Relaxed structures from a DFT study of an adlayer of CH3C on Mo(110)

They can include metastable forms and reference structures, such as a clean host or a free molecule. Learned potentials proposed many of the starting structures, and made any amorphous part.

A slab (C20H30Mo64), relaxed in rev-vdW-DF2 with the first 32 atoms held:
114
Lattice="10.9074 0 0 -3.6358 10.2836 0 0 0 25" pbc="T T F"
Mo 0 0 6
Mo 2.727 0 6
Mo 5.454 0 6
Mo 8.181 0 6
Mo -0.909 2.571 6
Mo 1.818 2.571 6
Mo 4.545 2.571 6
Mo 7.272 2.571 6
Mo -1.818 5.142 6
Mo 0.909 5.142 6
Mo 3.636 5.142 6
Mo 6.363 5.142 6
Mo -2.727 7.713 6
Mo 0 7.713 6
Mo 2.727 7.713 6
Mo 5.454 7.713 6
Mo 0.909 1.285 8.226
Mo 3.636 1.285 8.226
Mo 6.363 1.285 8.226
Mo 9.089 1.285 8.226
Mo 0 3.856 8.226
Mo 2.727 3.856 8.226
Mo 5.454 3.856 8.226
Mo 8.181 3.856 8.226
Mo -0.909 6.427 8.226
Mo 1.818 6.427 8.226
Mo 4.545 6.427 8.226
Mo 7.272 6.427 8.226
Mo -1.818 8.998 8.226
Mo 0.909 8.998 8.226
Mo 3.636 8.998 8.226
Mo 6.363 8.998 8.226
Mo 2.726 0.018 10.441
Mo -0.892 2.575 10.441
Mo 6.348 5.137 10.441
Mo 2.728 7.697 10.441
Mo 8.159 7.728 10.394
Mo 4.567 10.268 10.394
Mo 5.449 0.002 10.474
Mo 1.798 2.542 10.456
Mo 4.529 2.583 10.479
Mo 7.27 2.575 10.473
Mo -1.815 5.138 10.474
Mo 0.926 5.131 10.479
Mo 3.657 5.171 10.455
Mo 0.004 7.712 10.473
Mo 5.465 7.728 10.459
Mo 7.261 10.269 10.459
Mo 6.446 1.228 12.584
Mo -0.99 6.486 12.584
Mo 6.362 8.997 12.645
Mo 0.904 1.279 12.716
Mo 9.124 1.286 12.679
Mo 2.729 3.859 12.668
Mo 8.183 3.854 12.697
Mo 4.552 6.438 12.711
Mo 7.24 6.425 12.68
Mo -1.828 9.032 12.679
Mo 0.907 9 12.697
Mo 3.644 8.967 12.68
Mo 3.656 1.3 12.765
Mo 5.452 3.835 12.764
Mo 0.006 3.88 12.765
Mo 1.798 6.418 12.764
C 5.215 2.099 13.991
C 1.852 2.612 14.003
C 3.611 5.105 14.001
C 0.239 5.616 13.992
C 7.853 7.944 14.017
C 4.874 10.05 14.017
C 9.483 2.82 14.082
C 6.903 4.884 14.083
C 2.305 8.135 14.084
C -0.496 9.875 14.082
C 5.556 1.866 15.435
C -0.094 5.853 15.436
C 1.774 2.502 15.498
C 3.706 5.239 15.492
C 7.747 8.018 15.517
C 4.975 9.974 15.518
C 9.504 2.749 15.581
C 6.889 4.951 15.583
C 2.37 8.144 15.584
C -0.567 9.87 15.582
H 5.536 0.792 15.675
H 6.575 2.217 15.658
H -1.097 5.469 15.676
H -0.109 6.93 15.663
H 1.164 1.651 15.842
H 4.321 6.098 15.813
H 9.578 0.072 15.876
H 2.777 2.372 15.933
H 1.332 3.41 15.935
H 4.156 4.34 15.939
H 2.71 5.376 15.939
H 6.782 7.627 15.871
H 4.905 8.936 15.873
H -3.1 9.055 15.875
H 7.822 0.265 16.029
H 10.069 1.889 15.962
H 8.478 2.642 15.971
H 7.915 5.073 15.966
H 6.312 5.799 15.971
H -2.368 7.447 16.03
H 3.354 7.858 15.975
H -0.35 8.86 15.969
H 2.169 9.159 15.965
H -1.558 10.14 15.966
H 3.783 0.271 16.057
H 4.875 2.37 16.148
H -0.971 3.639 16.058
H 6.476 4.051 16.058
H 0.612 5.383 16.148
H 1.641 7.474 16.058

A slab (C20H30Mo64), relaxed in rev-vdW-DF2 with the first 32 atoms held:
114
Lattice="10.9074 0 0 -3.6358 10.2836 0 0 0 25" pbc="T T F"
Mo 0 0 6
Mo 2.727 0 6
Mo 5.454 0 6
Mo 8.181 0 6
Mo -0.909 2.571 6
Mo 1.818 2.571 6
Mo 4.545 2.571 6
Mo 7.272 2.571 6
Mo -1.818 5.142 6
Mo 0.909 5.142 6
Mo 3.636 5.142 6
Mo 6.363 5.142 6
Mo -2.727 7.713 6
Mo 0 7.713 6
Mo 2.727 7.713 6
Mo 5.454 7.713 6
Mo 0.909 1.285 8.226
Mo 3.636 1.285 8.226
Mo 6.363 1.285 8.226
Mo 9.089 1.285 8.226
Mo 0 3.856 8.226
Mo 2.727 3.856 8.226
Mo 5.454 3.856 8.226
Mo 8.181 3.856 8.226
Mo -0.909 6.427 8.226
Mo 1.818 6.427 8.226
Mo 4.545 6.427 8.226
Mo 7.272 6.427 8.226
Mo -1.818 8.998 8.226
Mo 0.909 8.998 8.226
Mo 3.636 8.998 8.226
Mo 6.363 8.998 8.226
Mo -0.901 2.571 10.417
Mo -1.805 5.132 10.443
Mo 8.159 7.691 10.449
Mo 5.454 7.758 10.433
Mo -0.93 10.27 10.365
Mo 0.007 0.009 10.453
Mo 8.17 0.003 10.467
Mo 1.822 2.551 10.46
Mo 4.56 2.585 10.462
Mo 7.275 2.571 10.519
Mo 0.93 5.131 10.453
Mo 3.602 5.121 10.45
Mo 6.359 5.154 10.452
Mo 0.015 7.698 10.486
Mo 2.739 7.698 10.462
Mo 1.827 10.277 10.486
Mo 0.958 1.233 12.623
Mo 8.191 3.955 12.626
Mo 4.59 6.416 12.636
Mo 7.298 6.495 12.649
Mo 0.853 9.063 12.61
Mo 3.632 1.294 12.665
Mo 9.195 1.28 12.712
Mo 0.051 3.82 12.697
Mo 5.364 3.868 12.703
Mo -0.901 6.365 12.668
Mo -1.82 8.974 12.666
Mo 6.351 9.041 12.712
Mo 6.468 1.383 12.796
Mo 2.726 3.84 12.758
Mo 1.84 6.45 12.792
Mo 3.612 8.987 12.777
C 6.912 3.063 13.943
C 2.533 0.089 14.016
C 3.653 5.26 14.013
C -2.132 7.392 14.039
C 5.574 7.577 13.982
C 2.063 8.195 14.034
C 8.005 0.2 14.061
C -0.367 2.221 14.051
C 4.458 2.399 14.102
C 0.493 5.33 14.079
H 8.526 4.18 14.87
C 7.589 3.606 15.161
C 2.428 0.099 15.515
C -0.176 2.129 15.54
C 3.588 5.188 15.507
C -2.159 7.304 15.538
C 5.644 7.668 15.477
C 1.822 8.42 15.5
C 7.929 0.234 15.567
C 4.633 2.338 15.589
C 0.421 5.264 15.581
H 6.97 4.347 15.693
H 1.859 9.493 15.749
H 0.815 2.508 15.837
H 0.824 8.058 15.793
H 6.164 8.573 15.836
H 7.138 0.933 15.885
H -0.22 1.083 15.885
H 2.365 1.119 15.913
H 5.019 1.35 15.889
H 7.938 2.834 15.863
H 3.011 4.328 15.878
H -0.612 5.064 15.912
H 3.104 6.086 15.913
H 8.4 6.318 15.895
H 6.18 6.799 15.89
H -1.144 7.447 15.939
H 4.64 7.668 15.926
H -2.109 9.858 15.86
H 8.863 0.568 16.04
H 5.306 3.101 16.001
H 1.036 4.456 15.997
H 4.594 5.123 15.952
H -2.793 8.06 16.019
H 4.035 9.55 16.011
H -0.343 9.9 15.998
H 3.67 2.457 16.107
H -0.916 2.703 16.12
H 0.746 6.189 16.076
H 2.549 7.919 16.167

A slab (C20H30Mo64), relaxed in rev-vdW-DF2 with the first 32 atoms held:
114
Lattice="10.9074 0 0 -3.6358 10.2836 0 0 0 25" pbc="T T F"
Mo 0 0 6
Mo 2.727 0 6
Mo 5.454 0 6
Mo 8.181 0 6
Mo -0.909 2.571 6
Mo 1.818 2.571 6
Mo 4.545 2.571 6
Mo 7.272 2.571 6
Mo -1.818 5.142 6
Mo 0.909 5.142 6
Mo 3.636 5.142 6
Mo 6.363 5.142 6
Mo -2.727 7.713 6
Mo 0 7.713 6
Mo 2.727 7.713 6
Mo 5.454 7.713 6
Mo 0.909 1.285 8.226
Mo 3.636 1.285 8.226
Mo 6.363 1.285 8.226
Mo 9.089 1.285 8.226
Mo 0 3.856 8.226
Mo 2.727 3.856 8.226
Mo 5.454 3.856 8.226
Mo 8.181 3.856 8.226
Mo -0.909 6.427 8.226
Mo 1.818 6.427 8.226
Mo 4.545 6.427 8.226
Mo 7.272 6.427 8.226
Mo -1.818 8.998 8.226
Mo 0.909 8.998 8.226
Mo 3.636 8.998 8.226
Mo 6.363 8.998 8.226
Mo 4.563 2.554 10.435
Mo 9.967 2.585 10.427
Mo 9.084 5.103 10.443
Mo -2.683 7.688 10.424
Mo 0.007 7.712 10.395
Mo 4.508 10.281 10.431
Mo 5.461 0.033 10.47
Mo 10.896 0.001 10.462
Mo 1.805 2.578 10.497
Mo 7.26 2.566 10.47
Mo 0.902 5.157 10.465
Mo 3.633 5.153 10.469
Mo 6.391 5.156 10.454
Mo 2.701 7.725 10.476
Mo 5.46 7.724 10.452
Mo -0.923 10.268 10.479
Mo 6.425 8.933 12.542
Mo 2.787 3.832 12.641
Mo 9.039 1.24 12.661
Mo 0.814 1.34 12.668
Mo 6.324 1.364 12.745
Mo 8.218 3.817 12.734
Mo 5.476 3.902 12.685
Mo 7.298 6.389 12.661
Mo -0.921 6.485 12.652
Mo 4.587 6.457 12.682
Mo 0.9 9.027 12.714
Mo 3.628 9.001 12.733
Mo -1.775 9.057 12.668
Mo 3.609 1.296 12.765
Mo 0.001 3.919 12.76
Mo 1.822 6.434 12.759
C 5.146 9.887 13.942
C 2.051 0.473 14.028
C -0.853 2.422 14.02
C 4.396 2.769 14.044
C 1.536 4.616 14.045
C -1.862 5.294 13.99
C -0.134 7.794 14.031
C 1.927 10.145 14.009
C 5.899 5.514 14.052
C 3.328 7.279 14.069
H 6.601 1.25 15.324
C 5.677 9.535 15.309
C 5.996 0.31 15.367
H 6.718 9.874 15.428
C 2.1 0.4 15.526
C 9.961 2.313 15.52
C 4.401 2.886 15.544
C 1.538 4.513 15.538
C 8.891 5.207 15.475
C 3.102 7.423 15.54
C -0.234 7.824 15.531
H 5.668 8.447 15.479
C 5.912 5.625 15.55
H 8.937 2.062 15.847
H 1.412 3.463 15.846
H 3.989 3.857 15.841
H 8.284 4.348 15.803
H 2.144 7.902 15.767
H 3.014 9.851 15.838
H 3.108 0.196 15.917
H -0.292 1.511 15.888
H 4.884 5.704 15.928
H 8.407 6.116 15.86
H 6.436 6.534 15.891
H -1.286 7.898 15.854
H -2.193 9.894 15.931
H 5.151 0.509 16.044
H 1.772 1.357 15.967
H 5.418 2.849 15.961
H 2.483 4.85 15.982
H -1.048 5.131 15.983
H 0.746 5.097 16.033
H 0.168 6.907 15.983
H 3.89 8.016 16.029
H 0.303 8.671 15.982
H 3.802 2.119 16.051
H -0.648 3.223 16.051
H 6.372 4.77 16.063
H 3.096 6.454 16.057
H 5.105 10.002 16.134

A slab (C22H33Mo64), relaxed in rev-vdW-DF2 with the first 32 atoms held:
119
Lattice="10.9074 0 0 -3.6358 10.2836 0 0 0 25" pbc="T T F"
Mo 0 0 6
Mo 2.727 0 6
Mo 5.454 0 6
Mo 8.181 0 6
Mo -0.909 2.571 6
Mo 1.818 2.571 6
Mo 4.545 2.571 6
Mo 7.272 2.571 6
Mo -1.818 5.142 6
Mo 0.909 5.142 6
Mo 3.636 5.142 6
Mo 6.363 5.142 6
Mo -2.727 7.713 6
Mo 0 7.713 6
Mo 2.727 7.713 6
Mo 5.454 7.713 6
Mo 0.909 1.285 8.226
Mo 3.636 1.285 8.226
Mo 6.363 1.285 8.226
Mo 9.089 1.285 8.226
Mo 0 3.856 8.226
Mo 2.727 3.856 8.226
Mo 5.454 3.856 8.226
Mo 8.181 3.856 8.226
Mo -0.909 6.427 8.226
Mo 1.818 6.427 8.226
Mo 4.545 6.427 8.226
Mo 7.272 6.427 8.226
Mo -1.818 8.998 8.226
Mo 0.909 8.998 8.226
Mo 3.636 8.998 8.226
Mo 6.363 8.998 8.226
Mo 8.142 0.008 10.414
Mo 4.565 2.538 10.413
Mo -0.92 2.603 10.418
Mo 6.4 5.141 10.416
Mo 0.002 7.713 10.403
Mo 5.469 0.024 10.473
Mo 10.894 0.009 10.462
Mo 1.818 2.568 10.479
Mo 7.271 2.569 10.457
Mo 3.648 5.133 10.46
Mo 9.073 5.117 10.461
Mo 0.908 5.16 10.468
Mo -2.711 7.719 10.467
Mo 2.707 7.71 10.466
Mo 5.45 7.716 10.476
Mo -0.908 10.265 10.466
Mo 9.052 1.314 12.639
Mo 2.812 3.798 12.621
Mo 5.509 3.842 12.637
Mo 4.615 6.382 12.65
Mo 6.277 9.052 12.626
Mo 0.847 1.335 12.666
Mo 6.347 1.264 12.74
Mo 0.025 3.904 12.749
Mo 8.195 3.87 12.736
Mo -0.892 6.454 12.664
Mo 7.311 6.473 12.748
Mo -1.867 9.017 12.741
Mo 0.88 8.959 12.689
Mo 3.603 1.229 12.763
Mo 1.843 6.381 12.764
Mo 3.583 8.939 12.76
C -0.721 2.386 14.032
C 4.411 2.729 14.01
C 1.597 4.595 14.047
C -1.753 5.247 14.023
C 6.118 5.273 14.033
C 7.455 8.184 14.04
C 1.717 10.195 14.04
C 4.705 10.21 14.017
C 2.062 0.512 14.074
C 3.443 7.244 14.068
C 0.069 7.643 14.052
C 5.441 0.104 15.514
C -0.779 2.325 15.527
C 4.434 2.887 15.497
C 1.663 4.373 15.525
C 9.053 5.087 15.5
C 6.112 5.298 15.532
C 7.341 8.264 15.53
C 4.742 10.215 15.514
C 2.08 0.343 15.557
C 3.423 7.224 15.561
C 0.074 7.581 15.553
H 1.686 3.295 15.741
H 6.057 0.966 15.805
H 4.141 3.902 15.768
H 8.433 4.233 15.809
H 7.992 0.868 15.937
H -0.389 1.366 15.888
H 9.101 2.394 15.906
H 5.436 2.735 15.918
H 5.101 5.483 15.914
H 0.625 6.7 15.907
H 6.354 7.906 15.856
H 7.429 9.293 15.887
H -1.236 9.628 15.881
H 5.77 10.115 15.875
H 4.448 0.258 15.951
H 1.089 0.52 15.997
H 3.76 2.221 16.043
H -0.203 3.102 16.031
H 6.448 4.352 15.974
H 2.571 4.787 15.976
H -0.868 4.949 15.952
H 8.618 5.976 15.968
H 6.742 6.08 15.951
H 3.284 6.214 15.96
H -0.942 7.497 15.961
H 4.383 7.578 15.968
H 2.623 7.828 16.009
H 0.535 8.457 16.022
H 4.173 9.404 15.97
H 2.244 9.518 16.013
H 2.734 1.065 16.059
H 0.83 4.811 16.098
H 8.1 7.691 16.087

A slab (C22H33Mo64), relaxed in rev-vdW-DF2 with the first 32 atoms held:
119
Lattice="10.9074 0 0 -3.6358 10.2836 0 0 0 25" pbc="T T F"
Mo 0 0 6
Mo 2.727 0 6
Mo 5.454 0 6
Mo 8.181 0 6
Mo -0.909 2.571 6
Mo 1.818 2.571 6
Mo 4.545 2.571 6
Mo 7.272 2.571 6
Mo -1.818 5.142 6
Mo 0.909 5.142 6
Mo 3.636 5.142 6
Mo 6.363 5.142 6
Mo -2.727 7.713 6
Mo 0 7.713 6
Mo 2.727 7.713 6
Mo 5.454 7.713 6
Mo 0.909 1.285 8.226
Mo 3.636 1.285 8.226
Mo 6.363 1.285 8.226
Mo 9.089 1.285 8.226
Mo 0 3.856 8.226
Mo 2.727 3.856 8.226
Mo 5.454 3.856 8.226
Mo 8.181 3.856 8.226
Mo -0.909 6.427 8.226
Mo 1.818 6.427 8.226
Mo 4.545 6.427 8.226
Mo 7.272 6.427 8.226
Mo -1.818 8.998 8.226
Mo 0.909 8.998 8.226
Mo 3.636 8.998 8.226
Mo 6.363 8.998 8.226
Mo 8.146 0 10.418
Mo 4.558 2.536 10.416
Mo 9.979 2.605 10.414
Mo 6.401 5.134 10.413
Mo 0 7.711 10.402
Mo 5.472 0.024 10.461
Mo 10.894 0.009 10.463
Mo 1.814 2.574 10.476
Mo 7.273 2.571 10.457
Mo 3.648 5.133 10.46
Mo 9.072 5.119 10.473
Mo 0.906 5.161 10.466
Mo -2.709 7.718 10.466
Mo 2.709 7.707 10.468
Mo 5.456 7.714 10.479
Mo -0.909 10.266 10.467
Mo 0.83 1.348 12.627
Mo 9.049 1.312 12.638
Mo 2.793 3.805 12.649
Mo 5.485 3.808 12.637
Mo 4.629 6.366 12.622
Mo 3.604 1.232 12.749
Mo 6.354 1.266 12.737
Mo 8.196 3.878 12.739
Mo -0.881 6.468 12.688
Mo -1.853 9.037 12.743
Mo 0.89 8.973 12.664
Mo 3.598 8.957 12.749
Mo 6.294 9.041 12.664
Mo 0.037 3.925 12.76
Mo 1.871 6.418 12.764
Mo 7.314 6.476 12.763
C 2.039 0.526 14.042
C -0.786 2.444 14.017
C 4.34 2.756 14.033
C 6.175 5.21 14.01
C -1.766 5.265 14.04
C 3.474 7.245 14.048
C 1.739 10.185 14.024
C 4.776 10.171 14.031
C 1.589 4.623 14.068
C 0.083 7.675 14.052
C 7.474 8.169 14.073
C 5.491 0.051 15.501
C 1.925 0.607 15.532
C -0.783 2.408 15.514
C 4.311 2.754 15.531
C 6.046 5.122 15.497
C 8.995 5.126 15.515
C 3.706 7.252 15.526
C 4.816 10.242 15.526
C 1.604 4.648 15.56
C 0.144 7.694 15.552
C 7.622 8.206 15.558
H 4.731 7.589 15.742
H 6.092 0.918 15.81
H 8.389 4.262 15.815
H 4.992 5.086 15.78
H 0.987 0.176 15.89
H 8.043 0.902 15.909
H -0.345 1.474 15.878
H 1.927 1.656 15.859
H 3.771 1.906 15.95
H 9.112 2.458 15.934
H 3.811 3.652 15.912
H 6.503 4.209 15.9
H 8.524 6.015 15.949
H 1.162 7.484 15.906
H -2.241 8.194 15.898
H 5.851 10.196 15.885
H 4.508 0.166 15.968
H 5.313 2.74 15.976
H -0.211 3.217 15.971
H 1.577 3.627 15.969
H -0.942 5.003 16.008
H 2.517 5.103 15.957
H 0.777 5.214 16.01
H 3.621 6.256 15.974
H -0.517 6.959 16.024
H -0.129 8.677 15.958
H 7.156 9.102 15.989
H 2.311 9.448 15.953
H 4.278 9.438 16.028
H 2.72 0.087 16.09
H 6.482 5.958 16.051
H 7.11 7.371 16.053
H 3.017 7.888 16.104

A slab (C22H33Mo64), relaxed in rev-vdW-DF2 with the first 32 atoms held:
119
Lattice="10.9074 0 0 -3.6358 10.2836 0 0 0 25" pbc="T T F"
Mo 0 0 6
Mo 2.727 0 6
Mo 5.454 0 6
Mo 8.181 0 6
Mo -0.909 2.571 6
Mo 1.818 2.571 6
Mo 4.545 2.571 6
Mo 7.272 2.571 6
Mo -1.818 5.142 6
Mo 0.909 5.142 6
Mo 3.636 5.142 6
Mo 6.363 5.142 6
Mo -2.727 7.713 6
Mo 0 7.713 6
Mo 2.727 7.713 6
Mo 5.454 7.713 6
Mo 0.909 1.285 8.226
Mo 3.636 1.285 8.226
Mo 6.363 1.285 8.226
Mo 9.089 1.285 8.226
Mo 0 3.856 8.226
Mo 2.727 3.856 8.226
Mo 5.454 3.856 8.226
Mo 8.181 3.856 8.226
Mo -0.909 6.427 8.226
Mo 1.818 6.427 8.226
Mo 4.545 6.427 8.226
Mo 7.272 6.427 8.226
Mo -1.818 8.998 8.226
Mo 0.909 8.998 8.226
Mo 3.636 8.998 8.226
Mo 6.363 8.998 8.226
Mo 4.549 2.57 10.428
Mo 6.356 5.147 10.408
Mo 9.042 5.174 10.414
Mo 8.17 7.718 10.407
Mo -0.904 10.28 10.429
Mo 5.443 0.008 10.474
Mo 8.194 0 10.451
Mo 1.852 2.548 10.469
Mo -0.895 2.579 10.456
Mo 7.269 2.584 10.479
Mo 0.902 5.131 10.456
Mo 3.655 5.122 10.473
Mo -0.017 7.713 10.479
Mo 2.731 7.699 10.452
Mo 5.476 7.697 10.464
Mo -3.607 10.271 10.471
Mo -0.097 3.928 12.533
Mo 3.66 8.981 12.641
Mo 0.958 1.299 12.744
Mo 3.669 1.273 12.672
Mo 9.126 1.287 12.691
Mo 2.732 3.827 12.744
Mo 5.463 3.833 12.7
Mo 8.118 3.842 12.662
Mo 1.814 6.405 12.695
Mo 4.562 6.395 12.741
Mo 7.292 6.405 12.65
Mo -0.937 6.486 12.659
Mo -1.793 9.002 12.709
Mo 6.404 8.991 12.747
Mo 6.361 1.266 12.751
Mo 0.917 9.008 12.759
C 1.142 3.053 13.93
C 2.697 0.056 14.047
C 7.933 2.211 14.047
C 4.434 2.633 14.047
C 6.523 5.054 14.026
C 0.522 7.199 14.05
C -2.665 7.637 14.023
C 4.862 8.126 14.041
C 10.328 0.417 14.07
C 3.041 5.579 14.072
C 2.444 9.846 14.057
C 0.613 3.436 15.293
H -0.425 3.091 15.432
H 0.633 4.527 15.437
C 2.685 0.17 15.541
C 10.533 0.331 15.547
C 7.791 2.201 15.535
C 4.265 2.703 15.533
C 6.746 4.974 15.505
C 0.358 7.236 15.536
C -2.64 7.511 15.516
C 4.914 8.035 15.528
C 2.408 9.893 15.549
C 3.216 5.516 15.553
H 7.818 4.862 15.727
H 3.204 2.785 15.798
H -2.258 6.531 15.826
H 5.537 0.493 15.948
H 0.284 1.121 15.925
H 2.339 1.161 15.858
H 8.088 1.226 15.937
H 6.765 2.369 15.882
H 4.259 5.374 15.857
H -0.261 6.402 15.905
H 5.418 7.136 15.893
H 3.902 7.997 15.944
H -0.093 8.165 15.903
H 7.327 9.66 15.864
H 3.683 0.027 15.969
H 8.434 2.954 16.021
H 4.752 3.564 15.993
H 6.253 4.128 15.984
H 2.627 4.715 16.016
H 6.421 5.868 16.047
H 2.89 6.452 16.025
H 1.33 7.138 16.037
H 7.268 7.615 15.95
H -2.003 8.243 16.017
H 5.413 8.895 15.987
H 1.915 9.014 15.985
H -1.614 9.744 16.039
H 3.424 9.926 15.96
H 9.583 0.446 16.09
H 4.638 1.816 16.056
H 1.197 3.001 16.131

A slab (C22H33Mo64), relaxed in rev-vdW-DF2 with the first 32 atoms held:
119
Lattice="10.9074 0 0 -3.6358 10.2836 0 0 0 25" pbc="T T F"
Mo 0 0 6
Mo 2.727 0 6
Mo 5.454 0 6
Mo 8.181 0 6
Mo -0.909 2.571 6
Mo 1.818 2.571 6
Mo 4.545 2.571 6
Mo 7.272 2.571 6
Mo -1.818 5.142 6
Mo 0.909 5.142 6
Mo 3.636 5.142 6
Mo 6.363 5.142 6
Mo -2.727 7.713 6
Mo 0 7.713 6
Mo 2.727 7.713 6
Mo 5.454 7.713 6
Mo 0.909 1.285 8.226
Mo 3.636 1.285 8.226
Mo 6.363 1.285 8.226
Mo 9.089 1.285 8.226
Mo 0 3.856 8.226
Mo 2.727 3.856 8.226
Mo 5.454 3.856 8.226
Mo 8.181 3.856 8.226
Mo -0.909 6.427 8.226
Mo 1.818 6.427 8.226
Mo 4.545 6.427 8.226
Mo 7.272 6.427 8.226
Mo -1.818 8.998 8.226
Mo 0.909 8.998 8.226
Mo 3.636 8.998 8.226
Mo 6.363 8.998 8.226
Mo 5.447 0.001 10.411
Mo 8.149 0.016 10.437
Mo 1.824 2.543 10.434
Mo 7.247 2.59 10.391
Mo 6.396 5.132 10.449
Mo 9.083 5.144 10.406
Mo 0.012 7.707 10.434
Mo 4.565 2.552 10.45
Mo 9.984 2.582 10.457
Mo 0.902 5.14 10.479
Mo 3.65 5.139 10.466
Mo -2.707 7.703 10.483
Mo 2.73 7.717 10.479
Mo 5.482 7.72 10.46
Mo -3.632 10.282 10.498
Mo -0.893 10.273 10.483
Mo 8.962 1.345 12.601
Mo 2.717 3.791 12.623
Mo 3.627 1.245 12.722
Mo 0.82 1.262 12.732
Mo 6.357 1.254 12.666
Mo 5.465 3.827 12.732
Mo -0.011 3.906 12.665
Mo 8.186 3.855 12.679
Mo -0.89 6.402 12.685
Mo 4.621 6.424 12.652
Mo 7.318 6.455 12.728
Mo -1.768 8.957 12.745
Mo 0.925 8.969 12.697
Mo 3.587 8.968 12.677
Mo 6.33 9.115 12.7
Mo 1.836 6.403 12.78
C 2.17 0.401 14.033
C 7.434 2.44 14.023
C 3.995 2.985 14.027
C 1.521 4.683 14.032
C -1.664 5.033 14.038
C 5.87 5.475 14.033
C 3.401 7.29 14.034
C -0.074 7.745 14.049
C 7.556 8.173 14.022
C 2.024 10.137 14.034
C 10.233 0.659 14.058
C 2.39 0.407 15.513
C 7.493 2.311 15.515
C 3.996 2.966 15.519
C 1.384 4.582 15.517
C -1.629 4.902 15.531
C 6.004 5.315 15.51
C 3.328 7.293 15.527
C -0.138 7.774 15.544
C 7.454 8.037 15.507
C 2.205 10.11 15.521
C 10.133 0.674 15.553
H 3.451 0.498 15.775
H 7.742 1.291 15.809
H 0.998 3.592 15.824
H -1.093 3.989 15.829
H 6.17 4.279 15.812
H 6.399 7.965 15.823
H 3.259 9.923 15.779
H 9.304 0.048 15.926
H 9.944 1.704 15.897
H 3.028 2.657 15.915
H 4.192 3.963 15.924
H 6.819 5.898 15.936
H 3.465 6.275 15.916
H 7.973 7.147 15.89
H -1.139 7.543 15.918
H 2.37 7.638 15.927
H 5.571 0.776 15.999
H 1.869 1.257 15.981
H 4.745 2.296 15.96
H 6.533 2.538 15.997
H 8.233 2.959 15.982
H 2.359 4.702 16.004
H 8.275 4.825 15.959
H 0.724 5.333 15.957
H -1.134 5.734 16.038
H 5.101 5.667 16.028
H 0.552 7.051 16.002
H 4.119 7.922 15.976
H 0.115 8.748 15.964
H -3.023 8.887 16.045
H 1.629 9.334 16.029
H -1.609 9.785 16.01
H 0.13 0.346 16.067

A slab (C24H36Mo64), relaxed in rev-vdW-DF2 with the first 32 atoms held:
124
Lattice="10.9074 0 0 -3.6358 10.2836 0 0 0 25" pbc="T T F"
Mo 0 0 6
Mo 2.727 0 6
Mo 5.454 0 6
Mo 8.181 0 6
Mo -0.909 2.571 6
Mo 1.818 2.571 6
Mo 4.545 2.571 6
Mo 7.272 2.571 6
Mo -1.818 5.142 6
Mo 0.909 5.142 6
Mo 3.636 5.142 6
Mo 6.363 5.142 6
Mo -2.727 7.713 6
Mo 0 7.713 6
Mo 2.727 7.713 6
Mo 5.454 7.713 6
Mo 0.909 1.285 8.226
Mo 3.636 1.285 8.226
Mo 6.363 1.285 8.226
Mo 9.089 1.285 8.226
Mo 0 3.856 8.226
Mo 2.727 3.856 8.226
Mo 5.454 3.856 8.226
Mo 8.181 3.856 8.226
Mo -0.909 6.427 8.226
Mo 1.818 6.427 8.226
Mo 4.545 6.427 8.226
Mo 7.272 6.427 8.226
Mo -1.818 8.998 8.226
Mo 0.909 8.998 8.226
Mo 3.636 8.998 8.226
Mo 6.363 8.998 8.226
Mo 0.001 0.003 10.435
Mo 5.453 0 10.423
Mo 1.815 2.573 10.434
Mo 7.274 2.57 10.425
Mo -1.819 5.142 10.425
Mo 3.642 5.141 10.435
Mo 0.003 7.712 10.424
Mo 5.454 7.71 10.435
Mo 8.155 0.015 10.461
Mo 4.571 2.554 10.46
Mo 9.972 2.589 10.457
Mo 6.391 5.123 10.457
Mo 0.885 5.158 10.461
Mo -2.699 7.697 10.46
Mo 2.707 7.726 10.465
Mo -0.887 10.27 10.464
Mo 0.894 1.301 12.641
Mo 2.729 3.856 12.62
Mo 4.566 6.41 12.644
Mo 6.366 8.998 12.617
Mo 3.634 1.272 12.734
Mo 6.351 1.268 12.691
Mo 9.064 1.285 12.73
Mo 5.47 3.831 12.724
Mo -0.011 3.884 12.725
Mo 8.184 3.858 12.706
Mo -0.89 6.449 12.691
Mo 1.825 6.444 12.734
Mo 7.303 6.43 12.729
Mo -1.8 9.005 12.727
Mo 0.912 9.001 12.683
Mo 3.624 8.994 12.727
C -0.331 2.158 14.032
C 7.32 2.517 14.037
C 3.943 3.011 14.032
C 1.516 4.7 14.032
C 9.059 5.189 14.037
C 5.794 5.55 14.033
C 7.582 8.157 14.032
C 5.151 9.837 14.032
C 5.408 0.016 14.053
C 2.099 0.445 14.051
C 3.361 7.266 14.052
C 0.056 7.697 14.053
C 5.322 0.022 15.549
C 2.06 0.396 15.541
C -0.47 2.347 15.501
C 7.358 2.419 15.529
C 3.96 2.974 15.521
C 1.511 4.758 15.52
C -1.865 5.293 15.53
C 5.961 5.363 15.499
C 3.408 7.319 15.541
C 0.151 7.706 15.548
C 7.674 8.252 15.517
C 5.064 9.742 15.517
H 7.687 1.43 15.849
H -0.826 3.342 15.765
H 6.288 4.356 15.759
H -2.188 6.283 15.85
H 5.318 8.732 15.84
H 7.423 9.263 15.841
H 4.308 0.254 15.881
H 1.032 0.507 15.899
H 4.583 2.18 15.942
H 2.946 2.828 15.907
H 2.532 4.885 15.894
H 0.913 5.573 15.933
H 6.699 6.035 15.94
H 4.438 7.208 15.893
H 1.168 7.483 15.876
H -2.237 8.04 15.919
H 4.069 9.953 15.922
H 9.413 0.111 16.035
H 5.984 0.74 16.034
H 2.634 1.194 16.016
H 9.739 1.649 15.967
H 0.49 2.206 16.013
H 6.375 2.586 15.984
H 8.048 3.114 16.009
H 1.149 3.834 15.975
H 4.303 3.914 15.956
H 8.36 4.601 16.024
H -0.874 5.128 15.967
H 5.022 5.54 16.04
H 2.836 6.523 16.023
H -0.504 6.99 16.046
H 6.962 7.599 16.037
H 3.058 8.259 15.971
H -0.073 8.684 15.975
H 1.91 9.331 15.986
H -1.223 9.741 15.971
